Relaxed structures from a DFT study of P on Si's site at the Si core of the basal 90° Shockley partial in SiC (P63mc)

They can include metastable forms and reference structures, such as a clean host or a free molecule. Learned potentials proposed many of the starting structures, and made any amorphous part.

The defect in the dipole's cell (C448PSi447, charge +1), relaxed in r2SCAN:
896
Lattice="19.5527 -20.1928 -1.5565 17.7566 20.1928 1.5522 0 0 12.3107" pbc="T T T"
Si 8.974 -2.386 -0.186
C 8.89 -5.505 -0.064
C 17.578 -17.965 -0.013
Si 19.371 -17.342 -0.009
C 19.454 -15.448 -0.01
Si 15.939 -14.795 -0.011
Si 21.243 -14.823 -0.011
C 15.969 -12.905 -0.011
C 21.283 -12.92 -0.013
Si 14.205 -12.275 -0.011
Si 19.512 -12.287 -0.012
Si 24.853 -12.31 -0.02
C 14.204 -10.402 -0.013
C 19.521 -10.394 -0.012
C 24.865 -10.397 -0.014
Si 12.429 -9.79 -0.014
Si 17.742 -9.765 -0.011
Si 23.084 -9.756 -0.012
Si 28.433 -9.762 -0.016
C 12.412 -7.917 -0.019
C 17.721 -7.872 -0.011
C 23.076 -7.843 -0.01
C 28.442 -7.831 -0.009
Si 8.883 -7.353 -0.035
Si 14.171 -7.283 -0.012
Si 19.489 -7.241 -0.01
Si 24.858 -7.202 -0.009
Si 30.236 -7.208 -0.016
C 14.13 -5.406 -0.009
C 19.437 -5.35 -0.008
C 24.83 -5.284 -0.003
C 30.261 -5.288 -0.02
Si 10.644 -4.887 -0.02
Si 5.409 -4.812 -0.021
Si 15.874 -4.748 -0.007
Si 21.2 -4.707 -0.009
Si 32.083 -4.691 -0.011
Si 26.621 -4.627 0.033
C 10.653 -3.056 -0.01
C 5.491 -2.926 -0.019
C 15.774 -2.857 0
C 21.087 -2.81 -0.012
C 32.162 -2.783 -0.016
Si 13.988 -2.254 0.002
Si 3.791 -2.238 0.011
Si 19.263 -2.199 -0.006
Si 24.659 -2.13 0.021
Si 30.378 -2.11 -0.027
C 13.785 -0.366 0.026
C 19.058 -0.313 -0.004
C 36.01 -0.303 -0.005
C 24.257 -0.224 -0.005
C 26.567 -2.686 0.095
C 4.055 -0.345 0.071
Si 5.933 0.243 0.122
Si 11.99 0.229 0.07
Si 27.199 0.536 0.361
Si 9.406 0.204 1.201
C 8.072 -3.028 1.362
P 25.092 0.539 1.396
C 8.967 2.096 1.412
C 20.231 -17.98 1.533
C 22.119 -15.465 1.529
C 16.805 -15.432 1.527
Si 23.92 -14.851 1.522
Si 18.584 -14.808 1.527
C 13.325 -12.883 1.528
C 18.622 -12.911 1.527
C 23.953 -12.938 1.521
Si 16.856 -12.281 1.527
Si 22.178 -12.295 1.525
C 11.548 -10.412 1.526
C 16.86 -10.398 1.527
C 22.191 -10.393 1.527
C 27.54 -10.408 1.523
Si 9.772 -9.807 1.523
Si 15.084 -9.776 1.527
Si 20.408 -9.762 1.528
Si 25.761 -9.756 1.525
C 9.765 -7.944 1.511
C 15.063 -7.893 1.525
C 20.392 -7.86 1.529
C 25.762 -7.831 1.529
Si 11.529 -7.325 1.525
Si 16.824 -7.257 1.528
Si 22.167 -7.227 1.529
Si 27.55 -7.192 1.535
C 6.257 -5.457 1.515
C 11.509 -5.464 1.528
C 16.773 -5.371 1.531
C 22.119 -5.328 1.531
C 27.559 -5.269 1.548
Si 8.03 -4.877 1.457
Si 13.242 -4.787 1.529
Si 18.526 -4.727 1.531
Si 23.892 -4.682 1.533
Si 29.387 -4.659 1.534
C 2.889 -2.871 1.541
C 13.168 -2.896 1.541
C 18.413 -2.832 1.533
C 23.778 -2.779 1.534
C 29.455 -2.758 1.535
Si 6.373 -2.358 1.526
Si 11.396 -2.311 1.525
Si 16.608 -2.217 1.54
Si 21.934 -2.179 1.532
Si 33.119 -2.174 1.528
C 21.691 -0.293 1.529
C 33.359 -0.281 1.502
Si 19.884 0.33 1.539
Si 35.163 0.337 1.525
Si 29.925 0.396 1.525
C 14.382 2.178 1.549
C 19.723 2.221 1.541
C 24.915 2.331 1.542
Si 5.182 2.797 1.544
Si 10.752 2.757 1.515
Si 16.151 2.822 1.545
Si 21.459 2.874 1.538
Si 31.86 2.894 1.545
C 5.248 4.698 1.535
C 10.688 4.66 1.53
C 16.067 4.713 1.541
C 21.394 4.751 1.544
C 31.918 4.778 1.544
Si 7.056 5.308 1.508
Si 12.468 5.316 1.539
Si 17.835 5.357 1.542
Si 23.143 5.404 1.55
Si 28.426 5.456 1.55
C 7.077 7.231 1.526
C 12.444 7.227 1.54
C 17.798 7.251 1.542
C 23.119 7.279 1.546
C 28.423 7.318 1.543
Si 10.654 7.854 1.537
Si 16.012 7.871 1.542
Si 21.34 7.888 1.544
Si 26.65 7.917 1.548
C 10.658 9.773 1.542
C 16.007 9.765 1.543
C 21.329 9.764 1.542
C 26.643 9.775 1.538
Si 14.229 10.402 1.544
Si 19.557 10.397 1.543
Si 24.867 10.384 1.54
C 24.866 12.25 1.535
C 14.252 12.309 1.547
C 19.572 12.286 1.544
Si 16.041 12.929 1.546
Si 21.348 12.899 1.542
C 16.096 14.824 1.549
C 21.39 14.78 1.543
Si 17.893 15.45 1.549
Si 27.666 -2.104 1.61
C 11.156 -0.421 1.592
C 1.344 -0.317 1.551
C 16.393 -0.331 1.557
Si 3.153 0.303 1.568
Si 14.569 0.285 1.582
C 3.353 2.195 1.551
C 30.078 2.286 1.56
Si 26.677 2.994 1.614
C 26.658 4.838 1.573
C 18.005 17.346 1.555
Si 16.257 17.994 1.552
C 28.13 -0.237 1.738
C 6.746 -0.522 1.758
C 8.278 -0.527 2.471
Si 8.808 -2.357 2.905
C 24.44 -0.215 2.949
Si 8.882 -7.34 3.045
C 8.879 -5.48 3.019
Si 10.618 -4.831 3.049
Si 24.7 -2.133 3.032
C 30.813 -0.251 3.014
Si 22.535 0.372 3.04
Si 7.941 2.719 2.971
C 7.954 4.642 3.026
C 17.573 -17.964 3.066
Si 19.367 -17.341 3.07
C 19.451 -15.447 3.067
Si 15.95 -14.781 3.067
Si 21.241 -14.822 3.066
C 15.976 -12.897 3.067
C 21.282 -12.919 3.064
Si 14.209 -12.276 3.068
Si 19.511 -12.287 3.066
Si 24.855 -12.312 3.058
C 14.206 -10.404 3.066
C 19.52 -10.394 3.067
C 24.867 -10.398 3.064
Si 12.432 -9.795 3.064
Si 17.741 -9.766 3.067
Si 23.084 -9.757 3.066
Si 28.433 -9.762 3.065
C 12.418 -7.927 3.059
C 17.72 -7.873 3.067
C 23.077 -7.843 3.068
C 28.442 -7.831 3.075
Si 14.173 -7.284 3.063
Si 19.488 -7.242 3.068
Si 24.859 -7.202 3.068
Si 30.236 -7.208 3.076
C 14.133 -5.407 3.064
C 19.435 -5.351 3.07
C 24.833 -5.287 3.068
C 30.263 -5.289 3.085
Si 5.41 -4.818 3.065
Si 15.873 -4.747 3.07
Si 21.198 -4.709 3.07
Si 32.09 -4.699 3.075
Si 26.625 -4.629 3.077
C 5.496 -2.94 3.072
C 10.575 -2.937 3.056
C 15.771 -2.853 3.077
C 21.081 -2.815 3.069
C 32.182 -2.803 3.079
C 26.577 -2.691 3.079
Si 3.786 -2.248 3.08
Si 13.979 -2.248 3.085
Si 19.26 -2.2 3.073
Si 30.415 -2.116 3.073
C 13.7 -0.366 3.139
C 3.973 -0.35 3.11
C 19.046 -0.315 3.072
C 36 -0.302 3.076
Si 5.766 0.241 3.146
Si 0.504 0.321 3.094
Si 17.243 0.312 3.085
Si 32.563 0.36 3.051
C 6.068 2.132 3.067
C 11.662 2.12 3.086
C 17.07 2.205 3.081
C 22.35 2.249 3.077
C 32.708 2.254 3.077
Si 2.487 2.831 3.093
Si 13.452 2.783 3.089
Si 18.82 2.846 3.078
Si 24.063 2.921 3.11
Si 34.486 2.871 3.077
Si 29.281 3.001 3.097
C 13.377 4.681 3.08
C 18.74 4.731 3.08
C 24.034 4.786 3.091
C 29.298 4.85 3.084
Si 9.758 5.279 3.064
Si 15.155 5.336 3.082
Si 20.496 5.377 3.082
Si 25.783 5.445 3.11
Si 31.071 5.437 3.083
C 9.758 7.209 3.075
C 15.122 7.239 3.081
C 20.462 7.262 3.082
C 25.769 7.307 3.09
Si 7.978 7.862 3.069
Si 13.332 7.86 3.081
Si 18.681 7.88 3.081
Si 23.993 7.905 3.084
Si 29.31 7.919 3.083
C 13.332 9.767 3.083
C 18.672 9.765 3.081
C 23.983 9.768 3.079
Si 11.553 10.418 3.081
Si 16.898 10.4 3.082
Si 22.211 10.391 3.08
C 11.569 12.344 3.085
C 16.919 12.297 3.084
C 22.217 12.27 3.08
Si 18.7 12.918 3.084
Si 23.99 12.869 3.073
Si 13.368 12.95 3.084
C 18.754 14.808 3.087
C 13.412 14.852 3.086
Si 20.54 15.428 3.084
Si 15.224 15.467 3.087
C 15.328 17.366 3.089
Si 18.912 17.979 3.095
Si 11.82 0.22 3.187
C 27.527 2.376 3.153
Si 27.881 0.566 3.452
Si 8.34 0.213 4.293
C 8.058 -3.007 4.495
Si 29.974 0.54 4.476
C 8.796 2.082 4.502
C 20.229 -17.978 4.607
Si 22.037 -17.359 4.611
C 22.118 -15.463 4.603
C 16.803 -15.434 4.606
Si 18.584 -14.809 4.607
Si 23.919 -14.849 4.597
C 13.322 -12.89 4.607
C 18.622 -12.912 4.606
C 23.953 -12.937 4.597
Si 16.857 -12.28 4.607
Si 22.178 -12.295 4.602
C 11.549 -10.411 4.603
C 16.859 -10.397 4.607
C 22.191 -10.393 4.604
C 27.539 -10.409 4.6
Si 9.773 -9.808 4.598
Si 15.084 -9.774 4.605
Si 20.409 -9.76 4.605
Si 25.761 -9.755 4.603
C 9.765 -7.946 4.583
C 15.062 -7.891 4.604
C 20.394 -7.857 4.607
C 25.761 -7.828 4.608
Si 11.528 -7.323 4.589
Si 16.824 -7.256 4.606
Si 22.171 -7.222 4.607
Si 27.545 -7.182 4.614
C 6.258 -5.463 4.597
C 11.508 -5.459 4.582
C 16.772 -5.37 4.609
C 22.128 -5.32 4.607
C 27.535 -5.244 4.627
Si 8.021 -4.868 4.556
Si 13.248 -4.798 4.603
Si 18.525 -4.727 4.609
Si 23.906 -4.667 4.603
Si 29.341 -4.609 4.61
C 2.891 -2.865 4.621
C 13.182 -2.918 4.613
C 18.412 -2.833 4.612
C 23.816 -2.751 4.589
C 29.337 -2.631 4.607
Si 11.415 -2.364 4.626
Si 6.377 -2.299 4.608
Si 16.61 -2.217 4.616
Si 21.951 -2.173 4.599
Si 33.129 -2.175 4.61
C 1.359 -0.317 4.641
C 16.407 -0.331 4.623
C 21.703 -0.291 4.573
C 33.357 -0.282 4.607
Si 14.594 0.287 4.64
Si 19.89 0.33 4.599
Si 35.159 0.338 4.617
Si 25.136 0.396 4.597
C 3.367 2.189 4.635
C 14.398 2.18 4.622
C 19.719 2.22 4.615
C 24.961 2.284 4.629
C 30.14 2.389 4.624
Si 10.682 2.684 4.598
Si 5.202 2.782 4.628
Si 16.159 2.825 4.62
Si 21.456 2.869 4.619
Si 31.893 2.937 4.619
C 10.655 4.62 4.61
C 5.255 4.688 4.615
C 16.072 4.714 4.619
C 21.393 4.75 4.618
C 26.663 4.833 4.65
C 31.939 4.808 4.619
Si 7.063 5.294 4.588
Si 12.451 5.296 4.616
Si 17.838 5.358 4.619
Si 23.14 5.413 4.625
Si 28.427 5.45 4.633
C 7.08 7.223 4.604
C 12.435 7.216 4.618
C 17.799 7.252 4.62
C 23.116 7.285 4.621
C 28.425 7.315 4.624
Si 10.652 7.854 4.614
Si 16.013 7.871 4.62
Si 21.339 7.89 4.62
Si 26.652 7.915 4.627
C 10.658 9.773 4.619
C 16.007 9.766 4.621
C 21.328 9.766 4.619
C 26.643 9.773 4.615
Si 14.23 10.404 4.621
Si 19.557 10.397 4.621
Si 24.868 10.385 4.617
C 14.251 12.312 4.623
C 19.572 12.286 4.622
C 24.867 12.254 4.611
Si 16.041 12.93 4.623
Si 21.347 12.898 4.62
C 16.096 14.825 4.626
C 21.389 14.778 4.621
Si 17.893 15.451 4.626
C 18.004 17.349 4.633
Si 16.254 17.995 4.63
Si 27.388 -2.07 4.676
C 6.594 -0.403 4.688
Si 3.18 0.298 4.667
Si 26.672 2.978 4.681
C 11.025 -0.534 4.835
C 26.897 -0.235 4.8
C 9.483 -0.555 5.512
Si 8.974 -2.386 5.97
C 17.578 -17.965 6.142
Si 19.37 -17.341 6.147
C 19.454 -15.448 6.145
Si 15.94 -14.794 6.145
Si 21.243 -14.823 6.144
C 15.969 -12.905 6.144
C 21.283 -12.92 6.142
Si 14.206 -12.274 6.144
Si 19.512 -12.287 6.144
Si 24.853 -12.31 6.136
C 14.204 -10.402 6.143
C 19.521 -10.394 6.144
C 24.865 -10.396 6.141
Si 12.429 -9.79 6.141
Si 17.743 -9.765 6.144
Si 23.084 -9.755 6.143
Si 28.433 -9.762 6.14
C 12.412 -7.917 6.136
C 17.721 -7.872 6.145
C 23.076 -7.842 6.146
C 28.442 -7.831 6.147
Si 8.883 -7.353 6.12
Si 14.171 -7.282 6.143
Si 19.49 -7.24 6.146
Si 24.858 -7.198 6.146
Si 30.236 -7.207 6.139
C 8.89 -5.505 6.092
C 14.13 -5.406 6.146
C 19.438 -5.349 6.147
C 30.261 -5.288 6.136
Si 10.644 -4.887 6.136
Si 5.409 -4.812 6.134
Si 15.874 -4.748 6.148
Si 21.202 -4.706 6.146
Si 32.083 -4.691 6.145
C 10.653 -3.056 6.146
C 5.491 -2.926 6.136
C 21.091 -2.808 6.142
C 32.162 -2.784 6.14
Si 19.266 -2.198 6.148
Si 30.377 -2.11 6.129
C 24.234 -0.26 6.089
C 36.009 -0.303 6.15
C 30.638 -0.217 6.082
Si 22.49 0.354 6.126
Si 32.498 0.372 6.126
C 11.689 2.121 6.141
C 22.346 2.247 6.149
Si 7.952 2.723 6.09
C 7.958 4.646 6.125
Si 9.759 5.283 6.144
Si 7.978 7.862 6.146
C 24.829 -5.28 6.15
Si 26.62 -4.62 6.187
C 15.775 -2.857 6.156
C 26.566 -2.682 6.248
Si 13.988 -2.254 6.158
Si 3.791 -2.238 6.166
Si 24.648 -2.116 6.165
C 13.786 -0.366 6.182
C 4.055 -0.345 6.226
C 19.061 -0.312 6.15
Si 11.991 0.229 6.226
Si 0.5 0.323 6.168
Si 17.241 0.312 6.165
C 6.099 2.141 6.183
C 17.068 2.204 6.161
C 32.697 2.256 6.157
C 27.515 2.352 6.229
Si 13.464 2.795 6.153
Si 18.822 2.842 6.158
Si 24.063 2.937 6.155
Si 29.27 2.948 6.178
Si 34.482 2.868 6.159
C 13.382 4.688 6.155
C 18.741 4.729 6.158
C 24.028 4.801 6.156
C 29.293 4.819 6.169
Si 15.159 5.339 6.156
Si 20.498 5.375 6.16
Si 25.782 5.445 6.182
Si 31.065 5.426 6.161
C 9.759 7.211 6.152
C 15.124 7.24 6.158
C 20.464 7.261 6.16
C 25.769 7.309 6.167
Si 13.334 7.859 6.156
Si 18.682 7.879 6.159
Si 23.994 7.903 6.161
Si 29.311 7.921 6.16
C 13.334 9.765 6.158
C 18.672 9.765 6.16
C 23.983 9.768 6.156
Si 11.556 10.413 6.159
Si 16.898 10.399 6.16
Si 22.211 10.391 6.158
C 11.575 12.332 6.163
C 16.919 12.298 6.162
C 22.217 12.269 6.157
Si 13.37 12.947 6.164
Si 18.7 12.919 6.161
Si 23.991 12.866 6.152
C 13.418 14.848 6.168
C 18.754 14.809 6.164
Si 20.54 15.43 6.163
Si 15.226 15.466 6.166
C 15.334 17.364 6.17
Si 18.914 17.98 6.175
Si 5.933 0.243 6.278
Si 27.173 0.537 6.531
Si 9.406 0.204 7.356
C 8.072 -3.028 7.517
Si 8.03 -4.877 7.612
Si 25.08 0.537 7.553
C 8.968 2.096 7.568
C 20.231 -17.98 7.689
C 22.119 -15.465 7.685
C 16.805 -15.432 7.683
Si 23.92 -14.851 7.677
Si 18.584 -14.807 7.683
C 13.325 -12.883 7.683
C 18.622 -12.911 7.682
C 23.953 -12.938 7.677
Si 16.856 -12.281 7.682
Si 22.178 -12.295 7.681
C 11.548 -10.411 7.682
C 16.86 -10.397 7.682
C 22.191 -10.392 7.682
C 27.539 -10.407 7.678
Si 9.772 -9.807 7.679
Si 15.084 -9.776 7.682
Si 20.409 -9.761 7.683
Si 25.76 -9.754 7.68
C 9.765 -7.944 7.666
C 15.063 -7.893 7.681
C 20.392 -7.86 7.684
C 25.761 -7.828 7.685
Si 11.529 -7.325 7.681
Si 16.824 -7.256 7.684
Si 22.167 -7.225 7.685
Si 27.549 -7.189 7.69
C 6.257 -5.457 7.671
C 11.509 -5.464 7.684
C 16.774 -5.37 7.686
C 22.12 -5.327 7.686
C 27.557 -5.266 7.703
Si 13.242 -4.787 7.684
Si 18.527 -4.726 7.686
Si 23.892 -4.675 7.688
Si 29.386 -4.658 7.689
C 2.889 -2.871 7.697
C 13.168 -2.896 7.696
C 18.416 -2.832 7.689
C 23.779 -2.777 7.689
C 29.454 -2.759 7.69
Si 6.373 -2.358 7.681
Si 11.396 -2.311 7.681
Si 16.61 -2.217 7.696
Si 21.94 -2.174 7.687
Si 33.118 -2.174 7.683
C 11.156 -0.421 7.747
C 1.344 -0.317 7.706
C 16.396 -0.331 7.713
C 21.697 -0.291 7.683
C 33.359 -0.281 7.657
Si 3.152 0.303 7.723
Si 14.57 0.285 7.738
Si 19.894 0.33 7.694
Si 35.162 0.337 7.68
Si 29.927 0.395 7.683
C 3.353 2.195 7.706
C 14.383 2.178 7.705
C 19.725 2.221 7.695
C 30.081 2.288 7.716
C 24.911 2.386 7.704
Si 5.182 2.797 7.699
Si 10.752 2.757 7.67
Si 16.152 2.822 7.7
Si 21.465 2.868 7.692
Si 31.859 2.895 7.7
C 5.248 4.698 7.691
C 10.688 4.66 7.686
C 16.068 4.712 7.697
C 21.396 4.749 7.699
C 26.665 4.846 7.729
C 31.92 4.779 7.699
Si 7.056 5.308 7.664
Si 12.468 5.316 7.694
Si 17.836 5.356 7.697
Si 23.144 5.407 7.704
Si 28.427 5.46 7.704
C 7.077 7.231 7.682
C 12.443 7.227 7.696
C 17.798 7.251 7.698
C 23.119 7.282 7.701
C 28.425 7.322 7.698
Si 10.654 7.854 7.693
Si 16.012 7.87 7.698
Si 21.341 7.889 7.699
Si 26.651 7.917 7.703
C 10.658 9.773 7.697
C 16.007 9.765 7.699
C 21.329 9.765 7.697
C 26.643 9.776 7.693
Si 14.229 10.402 7.699
Si 19.557 10.397 7.698
Si 24.867 10.383 7.695
C 24.866 12.249 7.69
C 14.252 12.309 7.702
C 19.572 12.287 7.699
Si 16.041 12.929 7.702
Si 21.347 12.899 7.697
C 16.096 14.824 7.705
C 21.39 14.78 7.698
Si 17.893 15.45 7.705
C 18.005 17.346 7.711
Si 16.257 17.994 7.708
Si 27.664 -2.095 7.765
Si 26.663 2.993 7.758
C 6.746 -0.522 7.913
C 28.152 -0.24 7.903
C 8.278 -0.527 8.626
Si 8.808 -2.357 9.06
Si 7.941 2.719 9.127
C 17.573 -17.964 9.222
Si 19.367 -17.34 9.225
C 19.451 -15.447 9.223
Si 15.95 -14.781 9.223
Si 21.241 -14.822 9.221
C 15.976 -12.897 9.223
C 21.282 -12.919 9.22
Si 14.208 -12.277 9.224
Si 19.511 -12.287 9.222
Si 24.855 -12.312 9.213
C 14.206 -10.405 9.222
C 19.52 -10.394 9.222
C 24.867 -10.397 9.219
Si 12.432 -9.795 9.22
Si 17.742 -9.766 9.222
Si 23.085 -9.756 9.221
Si 28.433 -9.761 9.22
C 12.418 -7.927 9.215
C 17.72 -7.873 9.223
C 23.077 -7.842 9.223
C 28.442 -7.83 9.229
Si 8.882 -7.34 9.2
Si 14.173 -7.284 9.218
Si 19.489 -7.241 9.223
Si 24.858 -7.199 9.224
Si 30.236 -7.207 9.231
C 8.879 -5.48 9.175
C 14.133 -5.407 9.219
C 19.436 -5.35 9.226
C 24.832 -5.283 9.226
C 30.263 -5.288 9.24
Si 5.41 -4.818 9.22
Si 10.618 -4.831 9.204
Si 15.874 -4.746 9.225
Si 21.2 -4.708 9.225
Si 32.09 -4.698 9.23
Si 26.623 -4.623 9.232
C 5.496 -2.94 9.228
C 10.575 -2.937 9.211
C 15.772 -2.853 9.232
C 21.085 -2.813 9.226
C 32.182 -2.802 9.235
C 26.573 -2.685 9.236
Si 3.786 -2.248 9.236
Si 13.979 -2.248 9.24
Si 19.264 -2.199 9.229
Si 24.687 -2.121 9.198
Si 30.414 -2.113 9.226
C 19.053 -0.315 9.229
C 36 -0.302 9.231
C 24.411 -0.237 9.158
C 30.818 -0.249 9.172
Si 0.505 0.321 9.249
Si 17.248 0.312 9.241
Si 22.553 0.364 9.201
Si 32.565 0.361 9.208
C 6.068 2.132 9.222
C 11.662 2.12 9.241
C 17.071 2.204 9.237
C 22.353 2.248 9.235
C 32.708 2.255 9.233
Si 2.487 2.831 9.248
Si 13.452 2.783 9.244
Si 18.822 2.845 9.232
Si 24.065 2.935 9.247
Si 34.486 2.871 9.233
Si 29.278 3.001 9.249
C 7.954 4.643 9.181
C 13.377 4.681 9.235
C 18.741 4.73 9.235
C 29.299 4.85 9.239
Si 9.758 5.279 9.22
Si 15.156 5.336 9.237
Si 20.498 5.376 9.236
Si 31.071 5.437 9.237
C 9.758 7.209 9.23
C 15.122 7.239 9.237
C 20.463 7.262 9.237
C 25.77 7.31 9.246
Si 7.978 7.863 9.225
Si 13.332 7.861 9.236
Si 18.682 7.879 9.236
Si 23.993 7.904 9.241
Si 29.311 7.92 9.237
C 13.332 9.767 9.238
C 18.672 9.765 9.237
C 23.983 9.768 9.235
Si 11.553 10.418 9.237
Si 16.898 10.4 9.238
Si 22.211 10.391 9.236
C 11.569 12.344 9.241
C 16.919 12.297 9.24
C 22.217 12.27 9.235
Si 18.7 12.918 9.239
Si 23.99 12.869 9.228
Si 13.368 12.95 9.24
C 18.754 14.808 9.242
C 13.412 14.852 9.241
Si 20.54 15.428 9.24
Si 15.223 15.467 9.243
C 15.328 17.366 9.244
C 13.701 -0.366 9.294
C 3.973 -0.35 9.265
Si 5.766 0.241 9.301
Si 11.82 0.22 9.342
C 27.525 2.376 9.307
C 24.03 4.801 9.254
Si 25.782 5.447 9.261
Si 18.912 17.979 9.25
Si 27.876 0.566 9.607
Si 8.339 0.213 10.448
Si 29.974 0.539 10.63
C 9.766 -7.946 10.739
Si 11.528 -7.322 10.744
C 11.508 -5.459 10.737
Si 8.021 -4.868 10.711
C 8.058 -3.007 10.651
C 21.71 -0.292 10.74
Si 25.123 0.402 10.742
C 8.796 2.082 10.658
Si 7.063 5.294 10.743
C 20.23 -17.978 10.763
Si 22.037 -17.359 10.766
C 22.118 -15.463 10.759
C 16.803 -15.434 10.762
Si 18.584 -14.809 10.763
Si 23.919 -14.849 10.752
C 13.32 -12.892 10.763
C 18.622 -12.912 10.761
C 23.953 -12.937 10.752
Si 16.857 -12.28 10.762
Si 22.178 -12.295 10.758
C 11.549 -10.412 10.759
C 16.859 -10.397 10.762
C 22.191 -10.393 10.76
C 27.539 -10.409 10.755
Si 9.773 -9.808 10.754
Si 15.084 -9.774 10.76
Si 20.409 -9.76 10.761
Si 25.76 -9.755 10.758
C 15.062 -7.891 10.759
C 20.394 -7.857 10.762
C 25.761 -7.828 10.763
Si 16.824 -7.256 10.761
Si 22.171 -7.222 10.762
Si 27.545 -7.182 10.769
C 6.258 -5.463 10.752
C 16.772 -5.371 10.764
C 22.128 -5.32 10.764
C 27.535 -5.243 10.782
Si 13.248 -4.798 10.758
Si 18.525 -4.727 10.764
Si 23.905 -4.666 10.765
Si 29.341 -4.609 10.765
C 2.891 -2.865 10.776
C 13.182 -2.918 10.768
C 18.413 -2.833 10.767
C 23.816 -2.748 10.762
C 29.335 -2.629 10.763
Si 11.415 -2.364 10.781
Si 6.377 -2.299 10.764
Si 16.61 -2.217 10.771
Si 21.949 -2.174 10.759
Si 33.129 -2.175 10.765
Si 27.386 -2.075 10.83
C 6.594 -0.403 10.843
C 1.359 -0.317 10.797
C 16.407 -0.331 10.778
C 33.359 -0.282 10.763
Si 3.18 0.298 10.822
Si 14.595 0.287 10.795
Si 19.893 0.33 10.758
Si 35.16 0.338 10.773
C 3.367 2.189 10.79
C 14.398 2.18 10.778
C 19.72 2.22 10.771
C 24.955 2.288 10.782
C 30.137 2.389 10.779
Si 10.682 2.685 10.753
Si 5.202 2.782 10.783
Si 16.159 2.825 10.775
Si 21.456 2.87 10.767
Si 31.892 2.937 10.774
Si 26.666 2.979 10.825
C 10.655 4.62 10.765
C 5.255 4.688 10.771
C 16.072 4.714 10.774
C 21.393 4.751 10.776
C 26.661 4.832 10.805
C 31.938 4.808 10.775
Si 12.451 5.296 10.771
Si 17.838 5.358 10.774
Si 23.138 5.416 10.781
Si 28.426 5.449 10.786
C 7.08 7.223 10.759
C 12.435 7.216 10.773
C 17.799 7.252 10.775
C 23.115 7.287 10.781
C 28.425 7.314 10.779
Si 10.652 7.854 10.77
Si 16.013 7.871 10.775
Si 21.338 7.891 10.777
Si 26.651 7.915 10.781
C 10.658 9.773 10.774
C 16.007 9.766 10.776
C 21.328 9.766 10.775
C 26.643 9.773 10.771
Si 14.23 10.404 10.776
Si 19.557 10.397 10.776
Si 24.868 10.385 10.772
C 14.251 12.312 10.778
C 19.571 12.286 10.777
C 24.867 12.254 10.767
Si 16.041 12.93 10.779
Si 21.347 12.898 10.775
C 16.096 14.825 10.781
C 21.389 14.779 10.777
Si 17.893 15.451 10.782
C 18.004 17.349 10.788
Si 16.254 17.995 10.785
C 11.025 -0.534 10.991
C 26.883 -0.233 10.973
C 9.483 -0.555 11.667
C 30.637 -0.217 12.238
Si 7.952 2.723 12.245
Si 0.5 0.323 12.323
Si 17.238 0.312 12.32
Si 22.474 0.363 12.292
Si 32.499 0.372 12.281
C 6.099 2.141 12.339
C 11.689 2.121 12.296
C 17.067 2.204 12.317
C 22.343 2.25 12.308
C 32.696 2.256 12.312
Si 13.464 2.795 12.308
Si 18.82 2.843 12.312
Si 24.056 2.935 12.292
Si 29.27 2.944 12.334
Si 34.482 2.868 12.314
C 7.958 4.646 12.281
C 13.382 4.688 12.31
C 18.74 4.729 12.314
C 24.03 4.793 12.319
C 29.287 4.813 12.325
Si 9.759 5.283 12.299
Si 15.158 5.339 12.311
Si 20.496 5.376 12.314
Si 25.782 5.444 12.335
Si 31.063 5.424 12.316
C 9.759 7.211 12.307
C 15.124 7.24 12.313
C 20.463 7.262 12.315
C 25.768 7.306 12.323
Si 7.978 7.862 12.302
Si 13.333 7.859 12.311
Si 18.681 7.88 12.315
Si 23.993 7.904 12.318
Si 29.31 7.92 12.315
C 13.334 9.765 12.313
C 18.672 9.765 12.315
C 23.983 9.768 12.312
Si 11.556 10.414 12.314
Si 16.898 10.4 12.315
Si 22.211 10.391 12.313
C 11.575 12.332 12.318
C 16.919 12.298 12.317
C 22.217 12.269 12.313
Si 13.37 12.948 12.319
Si 18.7 12.919 12.317
Si 23.991 12.866 12.308
C 13.418 14.848 12.323
C 18.754 14.809 12.319
Si 20.54 15.43 12.318
Si 15.227 15.466 12.322
C 15.334 17.364 12.325
Si 18.914 17.98 12.33
C 27.499 2.341 12.388
